Relaxed structures: I4/mcm Ni2B(110) on C2/c LuNbO4(010)

5 cells of Ni2B(110) on 3 of LuNbO4(010), with [1-13] along [102]; the film is strained by +3.7% and +2.5% in the plane and −1.8% along its normal. The learned potential PET-MAD placed the film on the substrate, for up to three pairs of terminations. DFT then relaxed up to 6 Å on each side of the interface, with the rest of the substrate held and the rest of the film rigid, and the same atoms of each slab alone.

The interface (40 B, 24 Lu, 24 Nb, 80 Ni and 96 O atoms), relaxed in r2SCAN+rVV10:
264
Lattice="5.365 5.1506 0 -9.6918 5.1506 0 0 0 48" pbc="T T F"
O -4.888 4.057 6.656
O 0.131 4.057 6.656
O -6.963 6.26 6.652
O -1.944 6.26 6.652
O 3.075 6.26 6.652
O -4.542 9.208 6.656
Lu -3.595 2.579 7.652
Lu 1.424 2.579 7.652
Nb -5.93 5.156 7.684
Nb -0.911 5.156 7.684
Nb 4.108 5.156 7.684
Lu -3.249 7.729 7.652
O -0.031 1.246 8.528
O -7.148 3.906 8.522
O -2.129 3.906 8.522
O 2.89 3.906 8.522
O -4.704 6.397 8.528
O 0.315 6.397 8.528
O -4.585 3.845 9.328
O 0.434 3.845 9.328
O -7.267 6.457 9.325
O -2.248 6.457 9.325
O 2.771 6.456 9.325
O -4.239 8.996 9.328
Nb -8.436 5.152 10.104
Nb -3.418 5.152 10.104
Nb 1.601 5.152 10.104
Lu -1.081 2.576 10.339
Lu -5.754 7.727 10.339
Lu -0.735 7.727 10.339
O 0.046 0.864 11.218
O -7.228 4.286 11.216
O -2.209 4.286 11.216
O 2.81 4.286 11.216
O -4.626 6.015 11.218
O 0.392 6.015 11.218
O -2.38 1.707 12.06
O -4.802 3.443 12.06
O 0.216 3.443 12.06
O -7.053 6.858 12.06
O -2.034 6.858 12.06
O -4.456 8.594 12.06
Lu -5.928 5.151 12.971
Lu -0.909 5.151 12.971
Lu 4.11 5.151 12.971
Nb -3.591 2.575 13.168
Nb 1.428 2.575 13.168
Nb -3.245 7.726 13.168
O 0.281 1.284 14.004
O -2.444 3.866 14.004
O 2.575 3.866 14.004
O -4.392 6.435 14.004
O 0.627 6.435 14.004
O -2.098 9.017 14.004
O -2.229 1.284 14.686
O -4.954 3.867 14.686
O 0.065 3.866 14.686
O -6.901 6.435 14.686
O -1.883 6.435 14.686
O -4.608 9.017 14.686
Nb -1.082 2.575 15.522
Nb -5.755 7.726 15.522
Nb -0.736 7.726 15.522
Lu -8.437 5.151 15.72
Lu -3.418 5.151 15.72
Lu 1.601 5.151 15.72
O 0.13 1.707 16.63
O -2.293 3.443 16.63
O 2.726 3.443 16.63
O -4.543 6.858 16.63
O 0.476 6.858 16.63
O -1.947 8.594 16.63
O -4.716 4.283 17.416
O 0.303 4.283 17.416
O -7.139 6.019 17.416
O -2.12 6.019 17.416
O 2.899 6.018 17.416
O -4.37 9.433 17.416
Lu -3.591 2.575 18.326
Lu 1.428 2.575 18.326
Lu -3.245 7.726 18.326
Nb -5.928 5.151 18.523
Nb -0.909 5.151 18.523
Nb 4.11 5.151 18.523
O -0.108 1.291 19.36
O -7.074 3.86 19.36
O -2.056 3.86 19.36
O 2.963 3.859 19.36
O -4.781 6.442 19.36
O 0.238 6.442 19.36
O -4.565 3.86 20.041
O 0.454 3.859 20.041
O -7.29 6.442 20.041
O -2.271 6.442 20.041
O 2.748 6.442 20.041
O -4.219 9.01 20.041
Nb -8.437 5.151 20.877
Nb -3.418 5.151 20.877
Nb 1.601 5.151 20.877
Lu -1.082 2.575 21.075
Lu -5.755 7.726 21.075
Lu -0.736 7.726 21.075
O 0.043 0.868 21.985
O -7.226 4.283 21.985
O -2.207 4.283 21.985
O 2.812 4.283 21.985
O -4.629 6.019 21.985
O 0.389 6.019 21.985
O -2.379 1.697 22.803
O -4.799 3.446 22.762
O 0.218 3.45 22.808
O -2.026 6.842 22.779
O -7.055 6.856 22.769
O -4.466 8.61 22.783
Lu -0.896 5.141 23.691
Lu -5.927 5.151 23.675
Lu 4.097 5.157 23.694
Nb -3.603 2.588 23.889
Nb 1.442 2.561 23.898
Nb -3.246 7.723 23.862
O 0.229 1.297 24.681
O -2.389 3.845 24.676
O 2.601 3.858 24.737
O -4.427 6.45 24.672
O 0.6 6.443 24.731
O -2.061 8.997 24.672
O -4.853 3.832 25.375
O -7 6.469 25.389
O -2.251 1.25 25.503
O 0.086 3.895 25.507
O -1.957 6.464 25.451
O -4.531 8.976 25.467
Nb -5.763 7.715 26.248
Nb -0.723 7.731 26.222
Nb -1.082 2.571 26.297
Lu -8.423 5.142 26.329
Lu -3.424 5.149 26.322
Lu 1.598 5.151 26.404
O -6.924 3.915 27.222
O -4.935 6.347 27.216
O 0.203 1.591 27.258
O -2.378 3.54 27.255
O 2.836 3.594 27.393
O 0.339 6.707 27.391
Ni 0.072 2.189 29.038
Ni -2.275 2.938 29.038
Ni -0.959 6.991 29.03
Ni -5.58 8.439 29.015
Ni 1.797 3.939 29.068
Ni -6.852 4.264 29.073
Ni -5.042 6.016 29.07
Ni 1.357 6.344 29.065
Ni -9.178 4.962 29.219
Ni -2.718 5.314 29.221
Ni -3.269 7.715 30.028
Ni -4.537 3.603 30.079
Ni -0.447 4.633 30.061
Ni 3.606 5.644 30.06
Ni -7.36 6.675 30.076
B 0.317 1.094 30.71
B -3.134 2.034 30.663
B 0.928 3.09 30.664
B -2.521 4.031 30.71
B -5.948 5.14 30.669
B 1.58 5.143 30.652
B -1.81 6.284 30.685
B -5.321 7.231 30.655
B -1.213 8.2 30.66
B -4.726 9.14 30.68
Ni -1.102 2.563 31.187
Ni 2.97 3.584 31.248
Ni -7.943 4.601 31.239
Ni -3.955 5.678 31.239
Ni 0.19 6.694 31.25
Ni -1.649 4.977 32.342
Ni 4.806 5.299 32.34
Ni 1.176 1.889 32.382
Ni -3.383 3.237 32.381
Ni -5.701 3.938 32.377
Ni 0.69 4.293 32.369
Ni 2.469 5.984 32.371
Ni -6.199 6.339 32.376
Ni -2.107 7.388 32.38
Ni -4.428 8.039 32.38
Ni -1.104 2.563 33.546
Ni 2.978 3.594 33.566
Ni -7.996 4.626 33.564
Ni -3.905 5.651 33.563
Ni 0.178 6.683 33.567
B 0.298 1.018 34.076
B -3.146 2.047 34.072
B 0.938 3.077 34.072
B -2.506 4.109 34.076
B -5.95 5.137 34.072
B 1.579 5.139 34.076
B -1.865 6.168 34.072
B -5.309 7.199 34.076
B -1.225 8.229 34.076
B -4.669 9.258 34.072
Ni -4.547 3.593 34.608
Ni -0.463 4.623 34.608
Ni 3.621 5.653 34.608
Ni -7.351 6.684 34.608
Ni -3.267 7.714 34.608
Ni 0.07 2.217 35.783
Ni -2.277 2.909 35.782
Ni 1.807 3.939 35.782
Ni -6.818 4.277 35.783
Ni -9.166 4.969 35.782
Ni -2.734 5.307 35.783
Ni -5.081 5.999 35.782
Ni 1.351 6.337 35.783
Ni -0.997 7.029 35.782
Ni -5.537 8.398 35.783
Ni -4.548 3.593 36.957
Ni -0.464 4.623 36.957
Ni 3.621 5.654 36.957
Ni -7.351 6.684 36.957
Ni -3.267 7.714 36.957
B 0.272 0.987 37.481
B -3.149 2.083 37.485
B 0.936 3.113 37.485
B -2.531 4.077 37.481
B 1.553 5.107 37.481
B -5.952 5.173 37.485
B -1.868 6.203 37.485
B -5.335 7.168 37.481
B -1.251 8.198 37.481
B -4.672 9.294 37.485
Ni -1.106 2.564 38.043
Ni 2.978 3.594 38.043
Ni -7.994 4.624 38.043
Ni -3.91 5.654 38.043
Ni 0.174 6.685 38.043
Ni 1.155 1.879 39.127
Ni -5.733 3.939 39.127
Ni -1.648 4.969 39.127
Ni 2.436 5.999 39.127
Ni -4.452 8.06 39.127
Ni -3.385 3.248 39.206
Ni 0.7 4.278 39.206
Ni 4.784 5.308 39.206
Ni -6.188 6.338 39.206
Ni -2.104 7.368 39.206
Ni -1.271 2.586 40.464
Ni 2.813 3.616 40.464
Ni -8.159 4.646 40.464
Ni -4.075 5.676 40.464
Ni 0.009 6.706 40.464
B 0.256 1.171 40.86
B -3.301 1.928 40.854
B 0.783 2.958 40.854
B -2.548 4.261 40.86
B -6.105 5.018 40.854
B 1.536 5.292 40.86
B -2.021 6.048 40.854
B -5.352 7.352 40.86
B -1.267 8.382 40.86
B -4.824 9.139 40.854
Ni -4.571 3.574 41.297
Ni -0.487 4.604 41.297
Ni 3.598 5.634 41.297
Ni -7.375 6.664 41.297
Ni -3.29 7.694 41.297

The strained slab of I4/mcm Ni2B(110) alone (40 B and 80 Ni atoms), relaxed in r2SCAN+rVV10:
120
Lattice="5.365 5.1506 0 -9.6918 5.1506 0 0 0 25.6" pbc="T T F"
Ni 0.078 2.213 6.713
Ni -2.279 2.906 6.713
Ni 1.806 3.936 6.713
Ni -6.81 4.273 6.713
Ni -9.167 4.966 6.713
Ni -2.725 5.304 6.713
Ni -5.082 5.996 6.713
Ni 1.359 6.334 6.713
Ni -0.998 7.026 6.713
Ni -5.529 8.394 6.713
Ni -4.544 3.59 7.626
Ni -0.46 4.62 7.626
Ni 3.624 5.65 7.626
Ni -7.348 6.68 7.626
Ni -3.264 7.71 7.626
B 0.301 1.015 8.27
B -3.143 2.044 8.282
B 0.941 3.074 8.282
B -2.503 4.105 8.27
B -5.947 5.134 8.282
B 1.582 5.135 8.27
B -1.862 6.165 8.282
B -5.306 7.196 8.27
B -1.222 8.226 8.27
B -4.666 9.255 8.282
Ni -1.101 2.56 8.842
Ni 2.983 3.59 8.842
Ni -7.989 4.62 8.842
Ni -3.905 5.65 8.842
Ni 0.18 6.68 8.842
Ni 1.184 1.869 9.961
Ni -3.386 3.249 9.96
Ni -5.704 3.929 9.961
Ni 0.699 4.279 9.96
Ni -1.62 4.959 9.961
Ni 4.783 5.309 9.96
Ni 2.464 5.989 9.961
Ni -6.189 6.339 9.96
Ni -2.105 7.369 9.96
Ni -4.424 8.05 9.961
Ni -1.101 2.559 11.165
Ni 2.983 3.589 11.165
Ni -7.989 4.619 11.165
Ni -3.905 5.649 11.165
Ni 0.179 6.679 11.165
B 0.301 1.014 11.671
B -3.143 2.043 11.666
B 0.941 3.073 11.666
B -2.503 4.104 11.671
B -5.947 5.133 11.666
B 1.581 5.134 11.671
B -1.863 6.163 11.666
B -5.307 7.195 11.671
B -1.222 8.225 11.671
B -4.666 9.254 11.666
Ni -4.545 3.589 12.202
Ni -0.46 4.619 12.202
Ni 3.624 5.649 12.202
Ni -7.348 6.679 12.202
Ni -3.264 7.709 12.202
Ni 0.073 2.212 13.377
Ni -2.275 2.904 13.377
Ni 1.81 3.934 13.377
Ni -6.815 4.273 13.377
Ni -9.163 4.965 13.377
Ni -2.731 5.303 13.377
Ni -5.078 5.995 13.377
Ni 1.353 6.333 13.377
Ni -0.994 7.025 13.377
Ni -5.535 8.393 13.377
Ni -4.545 3.589 14.552
Ni -0.461 4.619 14.552
Ni 3.624 5.649 14.552
Ni -7.349 6.679 14.552
Ni -3.264 7.71 14.552
B 0.275 0.983 15.075
B -3.146 2.078 15.079
B 0.938 3.109 15.079
B -2.529 4.073 15.075
B 1.556 5.103 15.075
B -5.95 5.169 15.079
B -1.865 6.199 15.079
B -5.332 7.163 15.075
B -1.248 8.193 15.075
B -4.669 9.289 15.079
Ni -1.103 2.56 15.638
Ni 2.981 3.59 15.638
Ni -7.991 4.62 15.638
Ni -3.907 5.65 15.638
Ni 0.177 6.68 15.638
Ni 1.158 1.875 16.721
Ni -5.73 3.935 16.721
Ni -1.646 4.965 16.721
Ni 2.439 5.995 16.721
Ni -4.449 8.055 16.721
Ni -3.382 3.244 16.801
Ni 0.702 4.274 16.801
Ni 4.787 5.304 16.801
Ni -6.185 6.334 16.801
Ni -2.101 7.364 16.801
Ni -1.269 2.582 18.058
Ni 2.816 3.612 18.058
Ni -8.157 4.642 18.058
Ni -4.072 5.672 18.058
Ni 0.012 6.702 18.058
B -3.299 1.924 18.449
B 0.786 2.954 18.449
B -6.102 5.014 18.449
B -2.018 6.044 18.449
B -4.822 9.134 18.449
B 0.258 1.167 18.454
B -2.545 4.257 18.454
B 1.539 5.287 18.454
B -5.349 7.347 18.454
B -1.265 8.378 18.454
Ni -4.568 3.569 18.892
Ni -0.484 4.599 18.892
Ni 3.6 5.63 18.892
Ni -7.372 6.66 18.892
Ni -3.288 7.69 18.892

The interface (40 B, 24 Lu, 24 Nb, 80 Ni and 96 O atoms), relaxed in r2SCAN+rVV10:
264
Lattice="5.365 5.1506 0 -9.6918 5.1506 0 0 0 48" pbc="T T F"
O -4.888 4.057 6.572
O 0.131 4.057 6.572
O -6.963 6.26 6.568
O -1.944 6.26 6.568
O 3.075 6.26 6.568
O -4.542 9.208 6.572
Lu -3.595 2.579 7.567
Lu 1.424 2.579 7.567
Nb -5.93 5.156 7.599
Nb -0.911 5.156 7.599
Nb 4.108 5.156 7.599
Lu -3.249 7.729 7.567
O -0.031 1.246 8.444
O -7.148 3.906 8.438
O -2.129 3.906 8.438
O 2.89 3.906 8.438
O -4.704 6.397 8.444
O 0.315 6.397 8.444
O -4.585 3.845 9.244
O 0.434 3.845 9.244
O -7.267 6.457 9.24
O -2.248 6.457 9.24
O 2.771 6.456 9.24
O -4.239 8.996 9.244
Nb -8.436 5.152 10.02
Nb -3.418 5.152 10.02
Nb 1.601 5.152 10.02
Lu -1.081 2.576 10.255
Lu -5.754 7.727 10.255
Lu -0.735 7.727 10.255
O 0.046 0.864 11.134
O -7.228 4.286 11.132
O -2.209 4.286 11.132
O 2.81 4.286 11.132
O -4.626 6.015 11.134
O 0.392 6.015 11.134
O -2.38 1.707 11.976
O -4.802 3.443 11.976
O 0.216 3.443 11.976
O -7.053 6.858 11.976
O -2.034 6.858 11.976
O -4.456 8.594 11.976
Lu -5.928 5.151 12.886
Lu -0.909 5.151 12.886
Lu 4.11 5.151 12.886
Nb -3.591 2.575 13.084
Nb 1.428 2.575 13.084
Nb -3.245 7.726 13.084
O 0.281 1.284 13.92
O -2.444 3.866 13.92
O 2.575 3.866 13.92
O -4.392 6.435 13.92
O 0.627 6.435 13.92
O -2.098 9.017 13.92
O -2.229 1.284 14.601
O -4.954 3.867 14.601
O 0.065 3.866 14.601
O -6.901 6.435 14.601
O -1.883 6.435 14.601
O -4.608 9.017 14.601
Nb -1.082 2.575 15.438
Nb -5.755 7.726 15.438
Nb -0.736 7.726 15.438
Lu -8.437 5.151 15.635
Lu -3.418 5.151 15.635
Lu 1.601 5.151 15.635
O 0.13 1.707 16.546
O -2.293 3.443 16.546
O 2.726 3.443 16.546
O -4.543 6.858 16.546
O 0.476 6.858 16.546
O -1.947 8.594 16.546
O -4.716 4.283 17.331
O 0.303 4.283 17.331
O -7.139 6.019 17.331
O -2.12 6.019 17.331
O 2.899 6.018 17.331
O -4.37 9.433 17.331
Lu -3.591 2.575 18.241
Lu 1.428 2.575 18.241
Lu -3.245 7.726 18.241
Nb -5.928 5.151 18.439
Nb -0.909 5.151 18.439
Nb 4.11 5.151 18.439
O -0.108 1.291 19.275
O -7.074 3.86 19.275
O -2.056 3.86 19.275
O 2.963 3.859 19.275
O -4.781 6.442 19.275
O 0.238 6.442 19.275
O -4.565 3.86 19.956
O 0.454 3.859 19.956
O -7.29 6.442 19.956
O -2.271 6.442 19.956
O 2.748 6.442 19.956
O -4.219 9.01 19.956
Nb -8.437 5.151 20.793
Nb -3.418 5.151 20.793
Nb 1.601 5.151 20.793
Lu -1.082 2.575 20.99
Lu -5.755 7.726 20.99
Lu -0.736 7.726 20.99
O 0.043 0.868 21.901
O -7.226 4.283 21.901
O -2.207 4.283 21.901
O 2.812 4.283 21.901
O -4.629 6.019 21.901
O 0.389 6.019 21.901
O -2.381 1.698 22.702
O -4.815 3.447 22.71
O 0.219 3.462 22.687
O -7.042 6.853 22.69
O -2.028 6.853 22.706
O -4.459 8.598 22.701
Lu 4.106 5.147 23.593
Lu -5.926 5.154 23.6
Lu -0.903 5.156 23.606
Nb -3.602 2.567 23.802
Nb 1.447 2.6 23.781
Nb -3.244 7.726 23.804
O 0.236 1.318 24.568
O -2.421 3.861 24.586
O 2.617 3.861 24.608
O -4.432 6.446 24.606
O 0.594 6.447 24.628
O -2.052 9.008 24.608
O 0.152 3.893 25.343
O -2.296 1.252 25.368
O -4.899 3.869 25.401
O -6.963 6.444 25.352
O -1.98 6.468 25.377
O -4.521 9.009 25.36
Nb -1.03 2.535 26.091
Nb -5.712 7.697 26.152
Nb -0.808 7.787 26.187
Lu -3.397 5.12 26.299
Lu -8.453 5.196 26.269
Lu 1.589 5.163 26.326
O 0.057 1.581 27.161
O -2.102 3.605 27.162
O 2.916 3.64 27.203
O -4.654 6.625 27.236
O 0.223 6.646 27.224
O -1.868 8.873 27.257
Ni -2.103 2.882 28.924
Ni -4.181 5.903 29.038
Ni -7.799 4.507 29.053
Ni 2.89 3.69 29.161
Ni -0.003 6.655 29.181
B 0.312 0.645 29.647
B -2.747 4.569 29.619
B 0.942 3.361 29.734
B 1.413 5.119 29.717
B -6.058 5.416 29.681
B -2.067 6.25 29.682
B 1.951 6.885 29.687
B -4.76 9.278 29.695
B -5.511 7.329 29.785
B -1.46 7.979 29.775
Ni -4.692 3.731 30.017
Ni -0.666 4.546 30.125
Ni 3.653 5.781 30.064
Ni -7.603 6.719 30.05
Ni -3.442 7.804 30.244
Ni -0.078 2.227 31.084
Ni -2.451 2.931 31.276
Ni -6.881 4.287 31.296
Ni 1.704 3.947 31.446
Ni -9.214 4.967 31.428
Ni -2.919 5.373 31.408
Ni -5.2 6.075 31.385
Ni 1.182 6.331 31.413
Ni -1.114 7.008 31.449
Ni -5.679 8.483 31.41
Ni -4.665 3.606 32.475
Ni -0.59 4.646 32.508
Ni 3.505 5.679 32.483
Ni -7.482 6.726 32.48
Ni -3.383 7.742 32.573
B 0.185 1.101 33.015
B -3.253 2.097 33.042
B 0.772 3.046 33.031
B -2.636 4.088 33.035
B -6.077 5.144 33.049
B 1.46 5.176 33.092
B -2 6.175 33.104
B -5.442 7.244 33.072
B -1.327 8.296 33.057
B -4.796 9.286 33.097
Ni -1.218 2.58 33.544
Ni 2.853 3.626 33.613
Ni -8.085 4.669 33.592
Ni -4.045 5.658 33.6
Ni 0.062 6.712 33.612
Ni 1.049 1.906 34.763
Ni -3.491 3.274 34.763
Ni -5.839 3.966 34.763
Ni 0.593 4.304 34.763
Ni -1.755 4.996 34.763
Ni 4.677 5.334 34.763
Ni 2.329 6.026 34.763
Ni -6.295 6.365 34.763
Ni -2.211 7.395 34.763
Ni -4.559 8.087 34.763
Ni -1.221 2.591 35.938
Ni 2.863 3.621 35.938
Ni -8.11 4.651 35.938
Ni -4.025 5.681 35.938
Ni 0.059 6.711 35.938
B 0.18 1.046 36.474
B -3.264 2.074 36.47
B 0.821 3.104 36.47
B -2.623 4.136 36.474
B -6.067 5.165 36.47
B 1.461 5.166 36.474
B -1.983 6.195 36.47
B -5.427 7.226 36.474
B -1.343 8.256 36.474
B -4.787 9.285 36.47
Ni -4.665 3.62 37.006
Ni -0.581 4.651 37.006
Ni 3.504 5.681 37.006
Ni -7.469 6.711 37.006
Ni -3.384 7.741 37.006
Ni -0.055 2.249 38.179
Ni -2.388 2.937 38.181
Ni 1.696 3.967 38.181
Ni -6.943 4.309 38.179
Ni -9.276 4.997 38.181
Ni -2.859 5.339 38.179
Ni -5.192 6.027 38.181
Ni 1.225 6.369 38.179
Ni -1.108 7.057 38.181
Ni -5.662 8.429 38.179
Ni -4.666 3.625 39.307
Ni -0.582 4.655 39.307
Ni 3.502 5.685 39.307
Ni -7.47 6.715 39.307
Ni -3.386 7.745 39.307
B 0.18 1.048 39.883
B -3.267 2.079 39.884
B 0.817 3.109 39.884
B -2.624 4.139 39.883
B -6.071 5.17 39.884
B 1.46 5.169 39.883
B -1.986 6.2 39.884
B -5.428 7.229 39.883
B -1.343 8.259 39.883
B -4.79 9.29 39.884
Ni -1.218 2.594 40.517
Ni 2.866 3.624 40.517
Ni -8.106 4.654 40.517
Ni -4.022 5.684 40.517
Ni 0.063 6.714 40.517
Ni 1.058 1.908 41.44
Ni -3.5 3.28 41.441
Ni -5.83 3.969 41.44
Ni 0.585 4.31 41.441
Ni -1.746 4.999 41.44
Ni 4.669 5.341 41.441
Ni 2.338 6.029 41.44
Ni -6.303 6.371 41.441
Ni -2.219 7.401 41.441
Ni -4.55 8.089 41.44

The strained slab of I4/mcm Ni2B(110) alone (40 B and 80 Ni atoms), relaxed in r2SCAN+rVV10:
120
Lattice="5.365 5.1506 0 -9.6918 5.1506 0 0 0 25.6" pbc="T T F"
Ni -8.812 4.854 6.621
Ni -1.471 2.656 6.748
Ni 2.779 3.551 6.769
Ni -3.925 5.771 6.782
Ni 0.163 6.632 6.771
B 0.189 1.436 7.13
B -4.913 8.863 7.109
B 0.819 3.169 7.247
B -2.505 4.407 7.221
B 1.509 5.075 7.237
B -5.864 5.384 7.235
B -1.909 6.219 7.224
B 2.17 6.837 7.214
B -5.471 7.155 7.21
B -1.263 7.978 7.231
Ni 3.777 5.564 7.536
Ni -4.687 3.664 7.565
Ni -7.481 6.604 7.644
Ni -0.547 4.623 7.735
Ni -3.236 7.82 7.663
Ni -6.927 4.309 8.63
Ni -0.101 2.285 8.921
Ni -2.483 2.963 8.853
Ni -9.269 5.006 8.937
Ni 1.24 6.323 8.939
Ni -5.653 8.407 8.938
Ni 1.707 3.934 8.966
Ni -2.827 5.374 8.973
Ni -5.17 6.016 8.997
Ni -1.063 7.051 8.99
Ni -4.681 3.627 10.014
Ni 3.506 5.675 10.004
Ni -7.463 6.714 10.04
Ni -0.569 4.65 10.094
Ni -3.375 7.741 10.052
B 0.182 1.034 10.588
B -3.257 2.083 10.588
B 0.822 3.095 10.627
B -2.631 4.104 10.594
B -6.092 5.116 10.577
B 1.48 5.17 10.62
B -1.974 6.199 10.647
B -5.414 7.242 10.63
B -1.331 8.315 10.571
B -4.768 9.301 10.596
Ni -1.234 2.575 11.128
Ni -8.07 4.648 11.11
Ni 2.884 3.622 11.151
Ni -4.02 5.671 11.157
Ni 0.077 6.727 11.155
Ni 1.055 1.906 12.306
Ni -3.485 3.274 12.306
Ni -5.833 3.966 12.306
Ni 0.599 4.304 12.306
Ni -1.748 4.996 12.306
Ni 4.683 5.334 12.306
Ni 2.336 6.026 12.306
Ni -6.289 6.364 12.306
Ni -2.205 7.394 12.306
Ni -4.552 8.086 12.306
Ni -1.215 2.59 13.48
Ni 2.869 3.62 13.48
Ni -8.103 4.651 13.48
Ni -4.019 5.681 13.48
Ni 0.065 6.711 13.48
B 0.187 1.045 14.017
B -3.257 2.074 14.012
B 0.827 3.104 14.012
B -2.617 4.136 14.017
B -6.061 5.165 14.012
B 1.467 5.166 14.017
B -1.977 6.195 14.012
B -5.421 7.226 14.017
B -1.336 8.256 14.017
B -4.78 9.285 14.012
Ni -4.659 3.62 14.548
Ni -0.574 4.65 14.548
Ni 3.51 5.68 14.548
Ni -7.462 6.71 14.548
Ni -3.378 7.741 14.548
Ni -0.049 2.248 15.722
Ni -2.382 2.936 15.723
Ni 1.702 3.967 15.723
Ni -6.937 4.309 15.722
Ni -9.27 4.997 15.723
Ni -2.853 5.339 15.722
Ni -5.186 6.027 15.723
Ni 1.232 6.369 15.722
Ni -1.101 7.057 15.723
Ni -5.656 8.429 15.722
Ni -4.66 3.624 16.85
Ni -0.576 4.654 16.85
Ni 3.509 5.685 16.85
Ni -7.464 6.715 16.85
Ni -3.379 7.745 16.85
B 0.186 1.048 17.425
B -3.261 2.079 17.426
B 0.824 3.109 17.426
B -2.618 4.138 17.425
B -6.064 5.169 17.426
B 1.467 5.169 17.425
B -1.98 6.199 17.426
B -5.421 7.229 17.425
B -1.337 8.259 17.425
B -4.784 9.29 17.426
Ni -1.212 2.594 18.059
Ni 2.873 3.624 18.059
Ni -8.1 4.654 18.059
Ni -4.015 5.684 18.059
Ni 0.069 6.714 18.059
Ni 1.064 1.908 18.983
Ni -3.493 3.28 18.983
Ni -5.824 3.968 18.983
Ni 0.591 4.31 18.983
Ni -1.74 4.998 18.983
Ni 4.675 5.34 18.983
Ni 2.345 6.029 18.983
Ni -6.297 6.37 18.983
Ni -2.213 7.401 18.983
Ni -4.543 8.089 18.983
